Relaxed structures: P42/mnm CrO2(100) on I4/mmm WSi2(001)

5 cells of CrO2(100) on 6 of WSi2(001), with [012] along [120]; the film is strained by −1.7% and −2.5% in the plane and +2.3% along its normal. The learned potential PET-MAD placed the film on the substrate, for up to three pairs of terminations. DFT then relaxed up to 6 Å on each side of the interface, with the rest of the substrate held and the rest of the film rigid, and the same atoms of each slab alone.

The interface (30 Cr, 60 O, 36 Si and 18 W atoms), relaxed in r2SCAN+rVV10:
144
Lattice="3.2036 6.4072 0 -6.4072 6.4072 0 0 0 38.4" pbc="T T F"
Si -1.596 1.6 6.745
Si -4.8 4.804 6.745
Si -1.596 4.804 6.745
Si 1.607 4.804 6.745
Si -4.8 8.007 6.745
Si -1.596 8.007 6.745
W -3.201 3.203 8.022
W 0.003 3.203 8.022
W -6.405 6.407 8.022
W -3.201 6.407 8.022
W 0.003 6.407 8.022
W -3.201 9.61 8.022
Si -1.598 1.6 9.272
Si -4.802 4.804 9.272
Si -1.598 4.804 9.272
Si 1.605 4.804 9.272
Si -4.802 8.007 9.272
Si -1.598 8.007 9.272
Si -3.202 3.203 10.578
Si 0.001 3.203 10.578
Si -6.406 6.406 10.578
Si -3.202 6.406 10.578
Si 0.001 6.406 10.578
Si -3.202 9.61 10.578
W -1.602 1.602 11.867
W -4.805 4.805 11.867
W -1.602 4.805 11.867
W 1.602 4.805 11.867
W -4.805 8.009 11.867
W -1.602 8.009 11.867
Si -0.002 3.216 13.167
Si -6.405 6.407 13.173
Si -3.217 6.413 13.171
Si 0.013 6.394 13.167
Si -3.205 9.608 13.168
Si 0.002 9.607 13.167
Si -1.591 1.599 14.461
Si -1.653 4.836 14.474
Si 1.645 4.795 14.531
Si -4.826 8.046 14.491
Si -1.589 7.967 14.461
Si -1.6 11.2 14.475
W -0.047 3.261 15.716
W 0.031 6.367 15.706
W -0.009 9.588 15.72
W -6.362 6.428 15.759
W -3.264 6.439 15.754
W -3.172 9.566 15.75
Si -1.551 7.911 17
Si 1.639 7.964 17.011
Si -1.697 4.84 17.069
Si -1.638 11.17 17.067
Si 1.728 4.782 17.226
Si -4.906 8.265 17.163
O -1.538 1.542 18.644
O -1.242 7.617 18.573
O -1.797 4.89 18.676
O -1.707 10.894 18.671
O -5.094 8.64 18.762
Cr -4.231 10.233 19.747
Cr -0.369 2.572 19.893
Cr -2.082 6.352 19.916
Cr 0.193 7.862 19.991
Cr -4.878 5.243 20.321
O -3.869 6.68 20.389
O 0.507 4.07 20.482
O -3.421 11.813 20.451
O -2.023 2.774 20.74
O -1.393 7.796 20.901
O 0.841 6.589 21.13
O 0.226 1.462 21.175
O -3.6 9.181 21.182
O -1.734 5.262 21.318
O -1.036 10.365 21.265
Cr -0.018 5.161 22.115
Cr 2.5 6.463 22.094
Cr -4.514 7.772 22.098
Cr -2.555 3.844 22.235
Cr -1.978 8.959 22.208
O -5.352 6.199 22.785
O 1.669 4.989 22.897
O -0.861 3.704 22.97
O -2.883 7.539 22.975
O -0.273 8.835 23.026
O -3.143 4.978 23.535
O -0.582 6.276 23.495
O 1.984 7.55 23.491
O -5.08 8.829 23.485
O -2.517 10.114 23.512
Cr -0.333 2.563 24.381
Cr -4.827 5.136 24.373
Cr -2.26 6.413 24.385
Cr 0.305 7.685 24.386
Cr -4.188 10.265 24.371
O -2.009 2.704 25.244
O 0.554 3.985 25.244
O -3.931 6.548 25.244
O -1.368 7.83 25.244
O -3.29 11.674 25.244
O 0.234 1.422 25.718
O -1.688 5.267 25.718
O 0.875 6.548 25.718
O -3.61 9.111 25.718
O -1.047 10.392 25.718
Cr -2.59 3.867 26.607
Cr -0.027 5.148 26.607
Cr 2.536 6.43 26.607
Cr -4.512 7.711 26.607
Cr -1.95 8.993 26.607
O -0.929 3.749 27.497
O 1.633 5.03 27.497
O -5.415 6.312 27.497
O -2.852 7.593 27.497
O -0.289 8.875 27.497
O -3.172 5.03 27.971
O -0.609 6.312 27.971
O 1.954 7.593 27.971
O -5.094 8.875 27.971
O -2.531 10.156 27.971
Cr -0.348 2.586 28.86
Cr -4.833 5.149 28.86
Cr -2.27 6.43 28.86
Cr 0.293 7.711 28.86
Cr -4.192 10.274 28.86
O -2.009 2.704 29.75
O 0.554 3.985 29.75
O -3.931 6.548 29.75
O -1.368 7.83 29.75
O -3.29 11.674 29.75
O 0.234 1.422 30.224
O -1.688 5.267 30.224
O 0.875 6.548 30.224
O -3.61 9.111 30.224
O -1.047 10.392 30.224
Cr -2.59 3.867 31.114
Cr -0.027 5.148 31.114
Cr 2.536 6.43 31.114
Cr -4.512 7.711 31.114
Cr -1.95 8.993 31.114
O -0.929 3.749 32.003
O 1.633 5.03 32.003
O -5.415 6.312 32.003
O -2.852 7.593 32.003
O -0.289 8.875 32.003

The strained slab of P42/mnm CrO2(100) alone (30 Cr and 60 O atoms), relaxed in r2SCAN+rVV10:
90
Lattice="3.2036 6.4072 0 -6.4072 6.4072 0 0 0 26.88" pbc="T T F"
O -0.796 1.565 6.936
O -2.72 5.406 6.937
O -0.157 6.687 6.936
O -4.642 9.25 6.936
O -2.08 10.537 6.933
Cr 0.235 2.701 7.87
Cr -4.251 5.265 7.877
Cr -1.686 6.546 7.871
Cr 0.874 7.83 7.879
Cr -3.61 10.392 7.877
O -1.549 3.065 8.554
O 1.014 4.346 8.553
O -3.472 6.909 8.552
O -0.908 8.191 8.552
O -2.831 12.035 8.553
O 0.73 1.71 9.233
O -3.755 4.273 9.234
O -1.191 5.554 9.233
O 1.372 6.836 9.234
O -3.113 9.398 9.233
Cr -0.119 0.209 10.088
Cr -2.04 4.053 10.086
Cr 0.52 5.332 10.087
Cr -3.965 7.895 10.085
Cr -1.4 9.176 10.09
O -0.356 3.883 10.888
O 2.207 5.165 10.889
O -4.841 6.446 10.888
O -2.279 7.728 10.889
O 0.285 9.009 10.889
O -0.683 1.332 11.473
O -2.605 5.176 11.473
O -0.04 6.456 11.476
O -4.526 9.02 11.474
O -1.964 10.303 11.473
Cr 0.209 2.756 12.334
Cr -4.277 5.319 12.334
Cr -1.714 6.601 12.333
Cr 0.849 7.882 12.334
Cr -3.637 10.446 12.331
O -1.463 2.895 13.203
O 1.099 4.177 13.203
O -3.385 6.739 13.203
O -0.823 8.021 13.203
O -2.745 11.865 13.203
O 0.779 1.614 13.677
O -3.706 4.177 13.677
O -1.143 5.458 13.677
O 1.42 6.739 13.677
O -3.065 9.302 13.677
Cr -0.123 0.214 14.567
Cr -2.045 4.059 14.567
Cr 0.518 5.34 14.567
Cr -3.967 7.903 14.567
Cr -1.404 9.184 14.567
O -0.384 3.941 15.456
O 2.179 5.222 15.456
O -4.869 6.503 15.456
O -2.306 7.785 15.456
O 0.256 9.066 15.456
O -0.705 1.378 15.93
O -2.627 5.222 15.93
O -0.064 6.503 15.93
O -4.549 9.066 15.93
O -1.986 10.348 15.93
Cr 0.197 2.777 16.82
Cr -4.288 5.34 16.82
Cr -1.725 6.622 16.82
Cr 0.838 7.903 16.82
Cr -3.647 10.466 16.82
O -1.463 2.895 17.709
O 1.099 4.177 17.709
O -3.385 6.739 17.709
O -0.823 8.021 17.709
O -2.745 11.865 17.709
O 0.779 1.614 18.183
O -3.706 4.177 18.183
O -1.143 5.458 18.183
O 1.42 6.739 18.183
O -3.065 9.302 18.183
Cr -0.123 0.214 19.073
Cr -2.045 4.059 19.073
Cr 0.518 5.34 19.073
Cr -3.967 7.903 19.073
Cr -1.404 9.184 19.073
O -0.384 3.941 19.962
O 2.179 5.222 19.962
O -4.869 6.503 19.962
O -2.306 7.785 19.962
O 0.256 9.066 19.962
